Relaxed surfaces of TaPd5Te2 (I4/mmm)

Miller indices refer to the conventional cell with roughly a = 4.0 Å, c = 19.8 Å. A slab's termination, or an adsorbate's site, needn't be the most stable one. Unless it was free, the lattice is the bulk crystal's, which may come from another functional.

A (001) slab (10 Pd, 2 Ta and 4 Te atoms), relaxed in r2SCAN:
16
Lattice="4.0234 0 0 0 4.0234 0 0 0 31.9677" pbc="T T F"
Te 0 0 7.454
Pd 2.012 0 9.23
Pd 0 2.012 9.23
Pd 0 0 11.08
Ta 2.012 2.012 11.08
Pd 2.012 0 12.931
Pd 0 2.012 12.931
Te 0 0 14.72
Te 2.012 2.012 17.248
Pd 2.012 0 19.037
Pd 0 2.012 19.037
Ta 0 0 20.887
Pd 2.012 2.012 20.887
Pd 2.012 0 22.738
Pd 0 2.012 22.738
Te 2.012 2.012 24.513
